Relaxed point defects in MoIr (Pmma)

Each is one defect in a periodic cell, named by the atoms that it adds and removes. Nearby atoms may have rearranged, and its site needn't be the most stable one. Unless it was free, the lattice is the bulk crystal's, which may come from another functional.

Sr in place of one Mo atom (Ir24Mo23Sr), relaxed in r2SCAN:
48
Lattice="0 8.2791 -4.8191 0 8.2791 4.8191 8.8599 0 4.8191" pbc="T T T"
Sr 1.112 8.283 -3.965
Ir 1.113 4.144 -1.556
Ir 1.113 12.42 -1.556
Ir 1.113 6.862 -1.49
Ir 1.113 9.702 -1.489
Mo 3.327 5.501 -0.819
Mo 3.321 8.282 -0.847
Mo 3.327 11.063 -0.819
Mo 1.113 5.513 0.829
Mo 5.553 5.512 0.82
Mo 1.113 8.282 0.842
Mo 5.543 8.282 0.819
Mo 1.113 11.051 0.829
Mo 5.553 11.052 0.82
Mo 1.113 2.893 0.855
Mo 1.113 13.671 0.855
Ir 3.344 6.902 1.541
Ir 3.344 9.662 1.541
Ir 3.426 1.434 1.586
Ir 3.339 4.162 1.569
Ir 7.659 6.851 1.586
Ir 7.659 9.713 1.587
Ir 3.339 12.402 1.569
Ir 3.426 15.13 1.586
Ir 1.113 6.865 3.165
Ir 1.113 9.699 3.165
Ir 5.563 1.39 3.265
Ir 5.543 4.143 3.266
Ir 5.523 6.895 3.265
Ir 5.523 9.669 3.265
Ir 5.543 12.421 3.266
Ir 5.563 15.174 3.265
Mo 3.428 8.282 3.95
Mo 7.783 2.746 4.006
Mo 3.301 5.539 4.007
Mo 7.759 5.502 4.001
Mo 7.765 8.282 3.971
Mo 3.302 11.025 4.007
Mo 7.759 11.062 4.001
Mo 7.784 13.818 4.006
Mo 5.533 5.512 5.639
Mo 5.542 8.282 5.637
Mo 5.533 11.052 5.639
Ir 7.746 4.162 6.389
Ir 7.741 6.902 6.36
Ir 7.741 9.662 6.36
Ir 7.746 12.402 6.388
Mo 7.657 8.282 8.77
